Relaxed point defects in Al3SbTe3 (Pna21)

Each is one defect in a periodic cell, named by the atoms that it adds and removes. Nearby atoms may have rearranged, and its site needn't be the most stable one. Unless it was free, the lattice is the bulk crystal's, which may come from another functional.

One Te vacancy (Al24Sb8Te23, charge +2), relaxed in r2SCAN+rVV10:
55
Lattice="-7.3721 0 6.9905 -7.3721 0 -6.9905 0 -16.9882 0" pbc="T T T"
Sb -6.578 -5.432 -4.414
Te -6.916 -13.942 -4.33
Te -6.633 -9.624 -4.314
Al -4.43 -13.653 -3.491
Al -8.078 -11.694 -3.528
Al -8.03 -7.524 -3.498
Al -4.09 -5.414 -3.443
Al -8.179 -3.685 -3.367
Te -7.962 -16.084 -0.963
Sb -11.813 -13.783 -0.864
Sb -8.131 -11.651 -0.858
Te -11.707 -9.387 -0.947
Te -4.338 -9.4 -0.946
Te -7.853 -3.077 -0.862
Te -4.406 -1.026 -0.858
Sb -4.44 -13.79 -0.834
Te -8.128 -7.444 -0.819
Te -4.166 -5.467 -0.787
Te -11.541 -5.422 -0.823
Te -11.837 -1.016 -0.73
Al -10.355 -15.867 -0.114
Al -14.104 -5.367 -0.102
Al -3.031 -3.197 -0.065
Al -10.426 -3.138 -0.068
Al -14.338 -13.89 -0.032
Al -6.97 -13.891 -0.02
Al -10.654 -11.534 -0.02
Al -3.272 -11.538 -0.015
Al -14.072 -9.581 -0.009
Al -6.706 -9.573 -0.004
Al -6.71 -5.38 -0.017
Al -3.023 -15.853 0.056
Te -10.438 -7.514 2.522
Te -3.031 -7.54 2.538
Te -6.768 -0.966 2.514
Te -10.312 -15.654 2.582
Sb -6.649 -5.414 2.648
Sb -10.287 -3.196 2.609
Sb -3.106 -3.071 2.61
Te -2.987 -15.877 2.732
Te -6.893 -13.92 2.67
Te -10.591 -11.458 2.666
Te -3.226 -11.49 2.668
Te -6.641 -9.583 2.678
Al -4.373 -13.728 3.462
Al -8.061 -11.672 3.452
Al -8.069 -7.502 3.5
Al -4.127 -5.432 3.474
Al -7.734 -3.148 3.474
Al -4.435 -0.95 3.572
Al -10.794 -0.895 3.733
Sb -8.128 -11.652 6.119
Te -8.006 -16.129 6.185
Te -8.14 -7.46 6.175
Te -7.855 -3.071 6.188

One Te vacancy (Al24Sb8Te23, charge -2), relaxed in r2SCAN+rVV10:
55
Lattice="-7.3721 0 6.9905 -7.3721 0 -6.9905 0 -16.9882 0" pbc="T T T"
Al -6.902 -9.741 -5.572
Sb -6.617 -5.338 -4.472
Te -6.728 -0.924 -4.423
Te -6.848 -14.091 -4.283
Al -7.821 -7.71 -4.045
Al -7.747 -11.571 -3.814
Al -4.096 -5.417 -3.601
Al -7.748 -3.126 -3.584
Al -4.336 -13.854 -3.508
Al -4.334 -1.072 -3.537
Te -8.002 -7.485 -1.153
Sb -8.186 -11.572 -1.024
Te -4.398 -9.527 -1.005
Te -8.038 -16.01 -0.867
Te -4.15 -5.458 -0.9
Te -11.532 -5.419 -0.916
Te -7.834 -3.105 -0.889
Te -11.768 -1.089 -0.851
Sb -4.503 -13.855 -0.838
Sb -11.843 -13.809 -0.838
Te -4.399 -1.097 -0.847
Sb -0.732 -11.451 -0.582
Te -12.166 -9.511 -0.271
Al -6.715 -5.416 -0.163
Al -14.089 -5.291 -0.151
Al -10.369 -3.204 -0.098
Al -2.991 -3.212 -0.109
Al -10.441 -15.906 -0.011
Al -3.063 -15.92 0.002
Al -14.383 -13.814 0.036
Al -7.054 -13.773 -0.031
Al -10.661 -11.558 0.046
Al -3.304 -11.634 0.005
Al -6.764 -9.559 -0.031
Te -10.342 -7.531 2.498
Sb -6.604 -5.35 2.532
Te -6.708 -0.912 2.549
Te -3.049 -7.639 2.603
Sb -10.302 -3.157 2.575
Sb -2.913 -3.17 2.568
Te -10.291 -15.947 2.676
Te -2.971 -15.908 2.69
Te -6.895 -13.801 2.707
Te -3.124 -11.598 2.694
Te -6.647 -9.515 2.681
Te -10.471 -11.63 2.757
Al -4.062 -5.437 3.383
Al -7.759 -3.103 3.384
Al -4.355 -13.774 3.478
Al -4.324 -1.084 3.451
Al -8.017 -7.364 3.562
Al -7.975 -11.563 3.701
Te -8.062 -15.968 6.049
Te -7.845 -3.003 6.074
Te -8.05 -7.382 6.168

One Te vacancy (Al24Sb8Te23, charge +1, atomic moments summing to 0.4 μB), relaxed in r2SCAN+rVV10:
55
Lattice="-7.3721 0 6.9905 -7.3721 0 -6.9905 0 -16.9882 0" pbc="T T T"
Te -6.947 -13.969 -4.407
Sb -6.596 -5.356 -4.381
Te -6.655 -9.646 -4.344
Al -8.094 -11.711 -3.582
Al -4.442 -13.656 -3.549
Al -7.992 -7.463 -3.536
Al -4.101 -5.243 -3.435
Al -8.603 -4.24 -3.08
Te -4.175 -1.018 -1.182
Te -7.942 -16.1 -1.015
Te -11.723 -9.392 -0.979
Te -4.347 -9.405 -0.972
Sb -11.802 -13.798 -0.906
Sb -4.466 -13.8 -0.875
Sb -8.15 -11.656 -0.902
Te -7.808 -3.048 -0.852
Te -8.115 -7.429 -0.846
Te -11.492 -5.387 -0.797
Te -4.183 -5.43 -0.783
Te -11.829 -1.052 -0.687
Al -10.338 -15.897 -0.149
Al -14.333 -13.877 -0.119
Al -7 -13.902 -0.06
Al -3.052 -3.162 -0.056
Al -3.304 -11.55 -0.049
Al -10.673 -11.53 -0.043
Al -14.085 -9.595 -0.032
Al -6.726 -9.561 -0.045
Al -14.043 -5.414 -0.037
Al -6.721 -5.346 0.019
Al -3.192 -15.92 0.099
Al -10.323 -3.143 0.064
Te -10.401 -15.629 2.488
Te -3.015 -7.524 2.529
Te -10.461 -7.384 2.545
Te -6.931 -13.942 2.645
Te -3.244 -11.475 2.631
Te -10.647 -11.407 2.646
Te -6.7 -9.61 2.641
Sb -3.133 -2.951 2.58
Te -3.114 -15.89 2.749
Sb -6.528 -5.5 2.671
Sb -10.372 -2.938 2.718
Te -7.007 -1.038 2.683
Al -4.42 -13.685 3.428
Al -8.123 -11.688 3.397
Al -8.082 -7.485 3.489
Al -3.966 -5.346 3.513
Al -7.877 -3.409 3.482
Al -4.546 -0.971 3.646
Al -9.484 -0.557 4.037
Sb -8.161 -11.661 6.065
Te -8.128 -7.471 6.174
Te -7.865 -3.187 6.185
Te -8.11 -16.203 6.26

One Te vacancy (Al24Sb8Te23, charge -1, atomic moments summing to 0.4 μB), relaxed in r2SCAN+rVV10:
55
Lattice="-7.3721 0 6.9905 -7.3721 0 -6.9905 0 -16.9882 0" pbc="T T T"
Al -6.994 -9.572 -5.966
Sb -6.587 -5.395 -4.426
Te -6.71 -0.959 -4.426
Te -6.863 -13.846 -4.292
Al -7.85 -7.715 -3.891
Al -7.869 -11.365 -3.823
Al -4.061 -5.43 -3.57
Al -7.74 -3.151 -3.565
Al -4.332 -13.81 -3.513
Al -4.321 -1.078 -3.526
Te -8.04 -7.498 -1.077
Sb -8.177 -11.529 -1.032
Te -4.402 -9.496 -1.024
Te -8.027 -16.018 -0.889
Te -4.163 -5.459 -0.873
Te -11.531 -5.443 -0.894
Te -7.84 -3.12 -0.868
Sb -4.491 -13.855 -0.845
Sb -11.835 -13.804 -0.847
Te -11.771 -1.091 -0.841
Te -4.391 -1.097 -0.838
Sb -0.765 -11.514 -0.655
Te -12.105 -9.445 -0.384
Al -7.051 -13.776 -0.081
Al -6.721 -5.418 -0.123
Al -14.074 -5.349 -0.095
Al -10.379 -3.208 -0.084
Al -2.995 -3.213 -0.09
Al -10.426 -15.909 -0.02
Al -3.045 -15.923 0.002
Al -14.368 -13.829 0.02
Al -3.334 -11.613 -0.015
Al -10.667 -11.539 0.006
Al -6.743 -9.555 0.003
Te -10.305 -7.56 2.547
Te -3.036 -7.679 2.612
Sb -6.594 -5.402 2.579
Sb -10.285 -3.169 2.589
Sb -2.903 -3.186 2.585
Te -6.705 -0.943 2.553
Te -10.322 -15.923 2.668
Te -2.961 -15.914 2.688
Te -6.892 -13.816 2.661
Te -10.485 -11.586 2.716
Te -3.185 -11.559 2.67
Te -6.594 -9.547 2.708
Al -4.042 -5.454 3.405
Al -7.739 -3.134 3.401
Al -4.354 -13.791 3.467
Al -4.319 -1.092 3.464
Al -7.983 -11.587 3.634
Al -7.977 -7.448 3.607
Te -8.035 -15.99 6.065
Te -7.84 -3.082 6.096
Te -8.1 -7.464 6.279

One Te vacancy (Al24Sb8Te23, charge -3, atomic moments summing to 0.3 μB), relaxed in r2SCAN+rVV10:
55
Lattice="-7.3721 0 6.9905 -7.3721 0 -6.9905 0 -16.9882 0" pbc="T T T"
Al -6.92 -9.684 -5.644
Sb -6.651 -5.393 -4.438
Te -6.727 -0.912 -4.407
Te -6.877 -14.032 -4.296
Al -7.772 -7.829 -3.915
Al -7.668 -11.432 -3.795
Al -4.119 -5.412 -3.607
Al -7.732 -3.139 -3.595
Al -4.371 -13.844 -3.528
Al -4.325 -1.063 -3.541
Sb -8.191 -11.586 -1.005
Te -4.415 -9.527 -0.986
Te -8.024 -7.463 -1.049
Te -8.042 -16.012 -0.883
Sb -11.855 -13.795 -0.853
Sb -4.491 -13.838 -0.854
Te -11.549 -5.416 -0.896
Te -4.161 -5.449 -0.9
Te -7.844 -3.113 -0.889
Te -11.762 -1.08 -0.851
Te -4.392 -1.091 -0.848
Sb -0.714 -11.409 -0.66
Te -12.138 -9.479 -0.318
Al -6.714 -5.406 -0.119
Al -14.113 -5.335 -0.122
Al -10.374 -3.203 -0.093
Al -2.999 -3.213 -0.097
Al -10.44 -15.88 -0.024
Al -3.057 -15.902 -0.006
Al -14.402 -13.76 0.019
Al -7.035 -13.779 -0.036
Al -3.265 -11.62 -0.003
Al -10.677 -11.545 0.029
Al -6.779 -9.575 0.005
Te -10.355 -7.515 2.49
Te -6.845 -13.883 2.646
Te -3.012 -7.644 2.605
Sb -6.572 -5.354 2.554
Sb -10.294 -3.157 2.582
Sb -2.911 -3.173 2.58
Te -6.713 -0.928 2.558
Te -10.3 -15.932 2.664
Te -2.969 -15.914 2.682
Te -10.542 -11.627 2.706
Te -3.084 -11.583 2.68
Te -6.686 -9.573 2.696
Al -4.032 -5.461 3.401
Al -7.75 -3.123 3.406
Al -4.328 -13.746 3.461
Al -8.017 -7.382 3.54
Al -4.323 -1.082 3.452
Al -8.037 -11.677 3.655
Te -8.049 -15.954 6.062
Te -8.067 -7.404 6.138
Te -7.846 -3.026 6.098

One Sb vacancy (Al24Sb7Te24, charge +3), relaxed in r2SCAN+rVV10:
55
Lattice="-7.3721 0 6.9905 -7.3721 0 -6.9905 0 -16.9882 0" pbc="T T T"
Te -6.614 -1.081 -4.601
Te -6.859 -14.009 -4.31
Te -6.596 -9.617 -4.274
Al -4.333 -13.806 -3.514
Al -8.01 -11.779 -3.514
Al -4.323 -0.971 -3.4
Al -3.546 -5.397 -3.278
Al -8.358 -8.034 -3.213
Al -8.081 -2.532 -3.238
Te -8.021 -16.057 -0.954
Sb -11.803 -13.832 -0.851
Sb -4.418 -13.81 -0.85
Te -11.662 -9.395 -0.851
Te -4.305 -9.403 -0.922
Sb -8.106 -11.675 -0.848
Te -11.549 -5.496 -0.794
Te -11.819 -1.031 -0.811
Te -4.474 -1.02 -0.758
Te -8.125 -7.472 -0.672
Te -4.157 -5.409 -0.71
Te -7.893 -2.988 -0.669
Al -6.742 -5.301 -0.084
Al -10.381 -15.901 0.014
Al -3.009 -15.879 0.023
Al -14.318 -13.933 -0.001
Al -6.932 -13.919 -0.013
Al -10.629 -11.608 -0.002
Al -3.256 -11.573 -0.006
Al -14.063 -9.596 -0.014
Al -6.646 -9.642 0.048
Al -10.499 -3.154 -0.041
Al -3.021 -3.084 -0.031
Te -2.977 -7.47 2.409
Te -10.507 -7.567 2.543
Te -6.765 -0.82 2.526
Sb -10.36 -3.086 2.637
Te -10.287 -15.904 2.701
Te -2.924 -15.9 2.701
Te -6.861 -13.949 2.672
Te -10.548 -11.562 2.678
Te -3.165 -11.551 2.686
Te -6.587 -9.605 2.728
Sb -6.639 -5.348 2.68
Sb -3.018 -3.094 2.655
Al -7.797 -2.97 3.416
Al -4.335 -13.796 3.474
Al -8.022 -11.72 3.481
Al -8.081 -7.552 3.462
Al -4.039 -5.399 3.516
Al -4.414 -0.958 3.497
Al -6.755 -5.3 5.69
Te -8.022 -16.079 6.058
Sb -8.104 -11.679 6.148
Te -8.141 -7.45 6.147
Te -7.852 -2.97 6.125

One Sb vacancy (Al24Sb7Te24, charge -3), relaxed in r2SCAN+rVV10:
55
Lattice="-7.3721 0 6.9905 -7.3721 0 -6.9905 0 -16.9882 0" pbc="T T T"
Te -6.609 -9.562 -4.392
Te -6.922 -13.968 -4.32
Te -9.555 -6.97 -4.334
Te -6.802 -0.987 -4.3
Al -7.151 -5.619 -4.219
Al -4.374 -13.855 -3.564
Al -7.929 -11.6 -3.612
Al -4.629 -5.716 -3.472
Al -7.788 -3.272 -3.493
Al -4.397 -1.195 -3.5
Te -11.67 -9.457 -1.026
Te -8.024 -16.048 -0.904
Sb -4.427 -13.857 -0.88
Sb -11.793 -13.848 -0.853
Sb -8.064 -11.597 -0.912
Te -4.27 -9.427 -0.852
Te -7.969 -7.42 -0.913
Te -11.661 -5.456 -0.821
Te -4.224 -5.441 -0.759
Te -11.816 -1.111 -0.752
Te -4.433 -1.104 -0.795
Te -7.958 -3.105 -0.736
Al -6.972 -13.86 -0.061
Al -10.601 -11.572 -0.073
Al -10.418 -15.973 -0.002
Al -3.059 -15.969 0.005
Al -14.336 -13.919 -0.02
Al -3.249 -11.607 -0.034
Al -14.031 -9.605 0.004
Al -6.7 -9.457 -0.003
Al -6.756 -5.375 0.045
Al -3.055 -3.227 0.038
Al -10.461 -3.3 0.051
Al -14.189 -5.42 0.235
Te -6.885 -13.942 2.643
Te -10.586 -11.591 2.64
Te -3.15 -11.56 2.65
Te -10.419 -7.589 2.555
Te -10.38 -15.992 2.687
Te -3.083 -15.933 2.7
Te -6.641 -9.63 2.668
Sb -6.545 -5.412 2.686
Sb -10.543 -3.432 2.721
Sb -2.99 -2.999 2.692
Te -6.935 -1.043 2.655
Al -8.056 -11.705 3.438
Al -4.355 -13.765 3.46
Al -8.041 -7.469 3.47
Al -3.964 -5.317 3.497
Al -7.953 -3.289 3.518
Al -4.532 -1.067 3.534
Te -8.025 -16.1 6.129
Sb -8.097 -11.685 6.103
Te -8.081 -7.533 6.11
Te -7.935 -3.178 6.18

One Sb vacancy (Al24Sb7Te24, charge +1), relaxed in r2SCAN+rVV10:
55
Lattice="-7.3721 0 6.9905 -7.3721 0 -6.9905 0 -16.9882 0" pbc="T T T"
Te -6.717 -1.501 -4.496
Te -6.902 -13.732 -4.344
Te -6.651 -9.31 -4.313
Al -7.731 -3.821 -3.799
Al -7.978 -6.999 -3.656
Al -4.38 -13.772 -3.532
Al -8.054 -11.469 -3.543
Al -4.41 -1.128 -3.458
Al -3.603 -5.379 -3.378
Te -7.874 -3.23 -1.074
Te -7.997 -16.073 -0.914
Sb -11.794 -13.828 -0.88
Sb -4.414 -13.815 -0.865
Sb -8.112 -11.608 -0.879
Te -11.682 -9.382 -0.919
Te -4.326 -9.381 -0.915
Te -8.097 -7.36 -0.936
Te -4.195 -5.456 -0.816
Te -11.761 -1.096 -0.815
Te -4.471 -1.045 -0.784
Te -0.773 -7.397 -0.706
Te -11.718 -5.431 -0.635
Al -6.956 -13.879 -0.06
Al -10.644 -11.572 -0.051
Al -10.366 -3.224 -0.089
Al -10.388 -15.926 -0.019
Al -2.997 -15.913 -0.019
Al -14.327 -13.852 -0.041
Al -3.271 -11.554 -0.034
Al -14.061 -9.522 0.012
Al -6.724 -9.505 -0.049
Al -6.755 -5.336 0.002
Al -3.119 -3.169 -0.006
Al -14.257 -5.26 0.29
Te -6.882 -13.906 2.642
Te -10.561 -11.553 2.644
Te -10.423 -7.602 2.556
Te -3.034 -7.452 2.637
Sb -10.224 -3.081 2.599
Te -6.655 -0.982 2.595
Te -10.454 -15.949 2.678
Te -2.907 -15.891 2.669
Te -3.228 -11.491 2.655
Te -6.656 -9.515 2.665
Sb -6.674 -5.368 2.67
Sb -2.946 -3.253 2.654
Al -4.334 -13.79 3.438
Al -8.025 -11.652 3.443
Al -7.727 -3.111 3.531
Al -4.237 -1.055 3.51
Al -8.045 -7.439 3.571
Al -4.205 -5.39 3.61
Te -7.965 -16.061 6.113
Sb -8.111 -11.601 6.116
Te -7.947 -3.061 6.231

One Sb vacancy (Al24Sb7Te24, charge -1), relaxed in r2SCAN+rVV10:
55
Lattice="-7.3721 0 6.9905 -7.3721 0 -6.9905 0 -16.9882 0" pbc="T T T"
Te -6.685 -9.48 -4.502
Te -6.924 -13.833 -4.387
Al -7.774 -6.949 -4.259
Te -6.675 -1.112 -4.296
Sb -9.965 -3.319 -4.142
Al -4.394 -13.747 -3.577
Al -8.096 -11.547 -3.642
Al -7.159 -3.514 -3.36
Al -4.272 -1.021 -3.438
Al -4.698 -4.951 -3.307
Te -7.882 -7.198 -1.275
Te -11.691 -9.441 -1.06
Sb -8.117 -11.58 -0.967
Te -4.329 -9.435 -0.959
Te -7.968 -16.052 -0.897
Sb -11.786 -13.875 -0.897
Sb -4.415 -13.863 -0.905
Te -4.148 -5.374 -0.697
Te -7.833 -3.073 -0.717
Te -11.714 -1.136 -0.717
Te -4.331 -1.125 -0.719
Te -11.671 -5.489 -0.649
Al -14.081 -9.627 -0.171
Al -6.778 -9.398 -0.217
Al -14.33 -13.933 -0.095
Al -6.953 -13.835 -0.101
Al -10.653 -11.584 -0.117
Al -3.288 -11.6 -0.087
Al -10.358 -15.954 0.007
Al -2.996 -15.951 0.01
Al -6.669 -5.289 0.084
Al -10.369 -3.287 0.101
Al -2.928 -3.211 0.187
Al -14.248 -5.684 0.403
Te -6.963 -9.379 2.5
Te -6.899 -13.869 2.594
Te -10.632 -11.501 2.583
Te -3.278 -11.543 2.597
Te -2.954 -7.473 2.603
Te -2.938 -15.924 2.693
Te -10.338 -15.841 2.693
Te -10.9 -7.196 2.694
Sb -6.667 -5.415 2.733
Te -6.539 -1.089 2.736
Sb -10.273 -3.127 2.771
Al -8.093 -11.622 3.344
Al -4.36 -13.824 3.423
Al -8.417 -7.304 3.421
Al -4.116 -5.413 3.626
Al -4.109 -1.204 3.603
Al -7.743 -3.192 3.674
Sb -8.136 -11.713 6.018
Te -7.975 -16.15 6.112
Te -8.204 -7.576 6.066
Te -7.777 -3.309 6.391

One Sb vacancy (Al24Sb7Te24, charge +2, atomic moments summing to 0.3 μB), relaxed in r2SCAN+rVV10:
55
Lattice="-7.3721 0 6.9905 -7.3721 0 -6.9905 0 -16.9882 0" pbc="T T T"
Te -6.626 -1.04 -4.588
Te -6.863 -14.001 -4.311
Te -6.606 -9.616 -4.282
Al -4.337 -13.803 -3.514
Al -8.009 -11.768 -3.515
Al -4.33 -0.985 -3.409
Al -3.462 -5.389 -3.274
Al -8.085 -2.544 -3.258
Al -8.372 -8.032 -3.213
Te -8.016 -16.054 -0.944
Te -11.672 -9.409 -0.869
Te -4.316 -9.407 -0.918
Sb -11.803 -13.836 -0.849
Sb -4.42 -13.813 -0.848
Sb -8.109 -11.675 -0.846
Te -11.537 -5.484 -0.759
Te -4.122 -5.407 -0.763
Te -11.813 -1.036 -0.82
Te -4.464 -1.032 -0.765
Te -8.132 -7.478 -0.698
Te -7.884 -2.991 -0.712
Al -6.706 -5.31 -0.054
Al -10.468 -3.155 -0.054
Al -10.383 -15.912 0.008
Al -3.013 -15.89 0.016
Al -14.323 -13.925 -0.006
Al -6.938 -13.914 -0.012
Al -10.635 -11.606 -0.008
Al -3.262 -11.571 -0.009
Al -14.072 -9.592 -0.02
Al -6.667 -9.626 0.041
Al -3 -3.106 -0.049
Te -2.98 -7.431 2.409
Te -10.501 -7.575 2.533
Te -6.756 -0.836 2.531
Sb -10.354 -3.075 2.622
Sb -3.017 -3.114 2.641
Te -10.299 -15.9 2.697
Te -2.93 -15.894 2.697
Te -6.869 -13.945 2.673
Te -10.552 -11.56 2.675
Te -3.167 -11.552 2.685
Te -6.601 -9.605 2.72
Sb -6.66 -5.344 2.752
Al -4.341 -13.796 3.474
Al -8.023 -11.71 3.479
Al -8.098 -7.549 3.498
Al -7.81 -2.968 3.456
Al -4.401 -0.976 3.487
Al -4.062 -5.39 3.563
Al -6.76 -5.316 5.646
Te -8.025 -16.066 6.052
Sb -8.111 -11.678 6.147
Te -8.146 -7.476 6.191
Te -7.838 -2.967 6.168

One Sb vacancy (Al24Sb7Te24, charge -2, atomic moments summing to 0.4 μB), relaxed in r2SCAN+rVV10:
55
Lattice="-7.3721 0 6.9905 -7.3721 0 -6.9905 0 -16.9882 0" pbc="T T T"
Te -9.606 -6.898 -4.468
Te -6.648 -9.583 -4.411
Te -6.935 -13.983 -4.328
Te -6.783 -1.069 -4.317
Al -7.219 -5.639 -4.183
Al -4.396 -13.846 -3.563
Al -7.966 -11.623 -3.625
Al -4.539 -5.546 -3.473
Al -4.384 -1.154 -3.461
Al -7.803 -3.258 -3.358
Te -7.902 -7.359 -1.076
Te -11.679 -9.474 -1.041
Te -8.018 -16.058 -0.902
Sb -11.8 -13.862 -0.858
Sb -4.433 -13.865 -0.884
Sb -8.077 -11.608 -0.93
Te -4.27 -9.427 -0.852
Te -11.58 -5.504 -0.797
Te -4.225 -5.423 -0.773
Te -4.406 -1.124 -0.765
Te -7.918 -3.069 -0.664
Te -11.815 -1.113 -0.744
Al -6.972 -13.865 -0.063
Al -10.609 -11.589 -0.08
Al -6.72 -9.453 -0.072
Al -10.409 -15.973 0.002
Al -3.05 -15.961 0.012
Al -14.34 -13.947 -0.028
Al -3.259 -11.618 -0.037
Al -14.033 -9.667 -0.011
Al -10.452 -3.281 0.045
Al -6.751 -5.369 0.061
Al -3.005 -3.231 0.064
Al -14.114 -5.552 0.219
Te -6.898 -13.942 2.636
Te -10.608 -11.591 2.627
Te -3.184 -11.547 2.644
Te -6.717 -9.601 2.612
Te -10.52 -7.559 2.568
Te -10.383 -15.976 2.695
Te -3.067 -15.909 2.704
Sb -6.571 -5.427 2.701
Sb -10.482 -3.343 2.719
Sb -2.98 -2.996 2.727
Te -6.917 -1.032 2.689
Al -8.081 -11.711 3.418
Al -4.372 -13.757 3.458
Al -8.108 -7.465 3.453
Al -4.004 -5.297 3.523
Al -4.505 -1.027 3.548
Al -7.901 -3.277 3.575
Te -8.022 -16.137 6.137
Sb -8.112 -11.72 6.082
Te -8.078 -7.577 6.095
Te -7.86 -3.249 6.258

One Al vacancy (Al23Sb8Te24, charge -3), relaxed in r2SCAN+rVV10:
55
Lattice="-7.3721 0 6.9905 -7.3721 0 -6.9905 0 -16.9882 0" pbc="T T T"
Sb -6.595 -5.35 -4.616
Te -6.739 -0.97 -4.364
Te -6.899 -13.898 -4.327
Te -6.674 -9.527 -4.337
Al -4.358 -13.811 -3.539
Al -8.027 -11.614 -3.545
Al -7.982 -7.274 -3.5
Al -4.217 -5.385 -3.493
Al -7.72 -3.241 -3.536
Al -4.345 -1.124 -3.516
Te -8.02 -16.021 -0.914
Sb -11.809 -13.85 -0.858
Sb -4.412 -13.836 -0.859
Sb -8.115 -11.615 -0.865
Te -11.707 -9.433 -0.912
Te -4.324 -9.408 -0.907
Te -8.115 -7.398 -0.796
Te -4.18 -5.394 -0.805
Te -11.689 -5.336 -0.838
Te -7.831 -3.063 -0.835
Te -11.747 -1.11 -0.792
Te -4.439 -1.064 -0.818
Al -14.144 -9.452 -0.057
Al -10.364 -3.31 -0.076
Al -2.927 -3.148 -0.086
Al -10.414 -15.958 -0.011
Al -3.022 -15.966 -0.018
Al -14.359 -13.912 -0.046
Al -6.957 -13.865 -0.033
Al -10.663 -11.579 -0.043
Al -3.265 -11.569 -0.036
Al -6.719 -9.5 -0.002
Al -6.693 -5.3 0.018
Te -10.401 -7.497 2.581
Te -3.018 -7.521 2.619
Sb -10.3 -3.191 2.611
Sb -2.897 -3.16 2.601
Te -6.714 -0.987 2.598
Te -10.351 -15.919 2.679
Te -2.988 -15.927 2.677
Te -6.899 -13.911 2.665
Te -10.581 -11.558 2.662
Te -3.21 -11.562 2.666
Te -6.676 -9.546 2.678
Sb -6.613 -5.342 2.668
Al -4.355 -13.818 3.456
Al -8.039 -11.642 3.465
Al -4.335 -1.135 3.511
Al -8.057 -7.395 3.628
Al -4.075 -5.362 3.57
Al -7.821 -3.128 3.595
Te -7.989 -16.116 6.111
Sb -8.1 -11.643 6.139
Te -8.009 -7.347 6.207
Te -7.862 -3.241 6.178

One Al vacancy (Al23Sb8Te24, charge -2, atomic moments summing to 0.5 μB), relaxed in r2SCAN+rVV10:
55
Lattice="-7.3721 0 6.9905 -7.3721 0 -6.9905 0 -16.9882 0" pbc="T T T"
Sb -6.595 -5.382 -4.542
Te -6.728 -0.942 -4.4
Te -6.898 -13.906 -4.339
Te -6.669 -9.554 -4.329
Al -7.745 -3.182 -3.597
Al -4.36 -13.814 -3.548
Al -8.038 -11.64 -3.542
Al -8.012 -7.357 -3.509
Al -4.144 -5.385 -3.531
Al -4.339 -1.104 -3.515
Te -8.019 -16.027 -0.934
Sb -11.811 -13.848 -0.869
Sb -4.417 -13.834 -0.87
Sb -8.118 -11.618 -0.864
Te -11.704 -9.409 -0.887
Te -4.321 -9.384 -0.891
Te -7.824 -3.069 -0.881
Te -8.131 -7.389 -0.795
Te -4.197 -5.412 -0.831
Te -11.68 -5.341 -0.77
Te -11.758 -1.102 -0.799
Te -4.44 -1.062 -0.82
Al -14.358 -13.919 -0.057
Al -10.666 -11.581 -0.051
Al -14.144 -9.479 -0.051
Al -10.353 -3.276 -0.083
Al -2.956 -3.156 -0.095
Al -3.018 -15.954 -0.027
Al -10.408 -15.949 -0.02
Al -6.958 -13.872 -0.041
Al -3.269 -11.569 -0.049
Al -6.724 -9.503 -0.001
Al -6.702 -5.298 0.008
Te -10.346 -7.54 2.615
Te -3.064 -7.504 2.633
Sb -10.274 -3.164 2.612
Sb -2.926 -3.162 2.601
Te -6.72 -0.986 2.591
Te -10.34 -15.916 2.672
Te -2.98 -15.917 2.668
Te -6.898 -13.911 2.655
Te -10.582 -11.563 2.654
Te -3.21 -11.56 2.656
Te -6.667 -9.542 2.689
Sb -6.611 -5.318 2.671
Al -4.358 -13.814 3.447
Al -8.042 -11.648 3.456
Al -4.333 -1.104 3.506
Al -4.095 -5.342 3.613
Al -7.806 -3.108 3.623
Al -7.996 -7.381 3.663
Te -7.991 -16.12 6.092
Sb -8.105 -11.653 6.127
Te -7.876 -3.311 6.214
Te -8.037 -7.351 6.272

One interstitial Te atom (Al24Sb8Te25, charge -2), loosely relaxed in r2SCAN+rVV10:
57
Lattice="-7.3721 0 6.9905 -7.3721 0 -6.9905 0 -16.9882 0" pbc="T T T"
Te -6.686 -13.871 -4.418
Te -6.736 -9.354 -4.428
Te -6.819 -1.05 -4.428
Te -10.08 -16.125 -4.339
Sb -6.731 -5.341 -4.343
Al -4.104 -13.591 -3.615
Al -7.789 -11.623 -3.58
Al -8.193 -7.391 -3.499
Al -4.189 -5.43 -3.503
Al -7.913 -3.132 -3.49
Al -4.519 -1.293 -3.404
Te -7.946 -16.081 -0.892
Sb -4.392 -13.837 -0.921
Sb -8.062 -11.671 -0.933
Te -11.657 -9.551 -0.938
Sb -11.649 -13.843 -0.82
Te -8.097 -7.466 -0.817
Te -11.603 -5.454 -0.8
Te -4.223 -5.447 -0.816
Te -7.922 -3.089 -0.799
Te -11.765 -1.052 -0.803
Te -4.447 -1.103 -0.731
Te -4.243 -9.381 -0.647
Al -14.216 -13.904 -0.137
Al -14.06 -9.57 -0.115
Al -2.972 -15.905 -0.031
Al -6.694 -9.631 -0.004
Al -14.141 -5.332 -0.029
Al -6.764 -5.34 -0.034
Al -10.469 -3.186 -0.013
Al -3.063 -3.201 -0.005
Al -6.895 -13.919 0.146
Al -3.211 -11.662 0.061
Al -10.298 -15.947 0.173
Al -10.586 -11.599 0.354
Te -9.216 -13.451 1.821
Te -10.463 -7.482 2.484
Te -3.195 -7.554 2.614
Sb -6.721 -5.325 2.635
Te -6.782 -0.883 2.627
Te -6.22 -13.805 2.735
Te -2.946 -11.589 2.717
Te -6.8 -9.635 2.686
Sb -10.371 -3.234 2.661
Sb -3.056 -3.197 2.661
Te -10.569 -16.234 2.827
Te -11.13 -10.897 3.035
Al -8.511 -11.543 3.431
Al -8.096 -7.443 3.441
Al -3.835 -13.916 3.546
Al -4.22 -5.405 3.507
Al -7.834 -3.061 3.474
Al -4.374 -1.038 3.502
Te -7.972 -16.051 6.009
Sb -8.107 -11.684 6.072
Te -8.13 -7.434 6.129
Te -7.904 -3.077 6.175
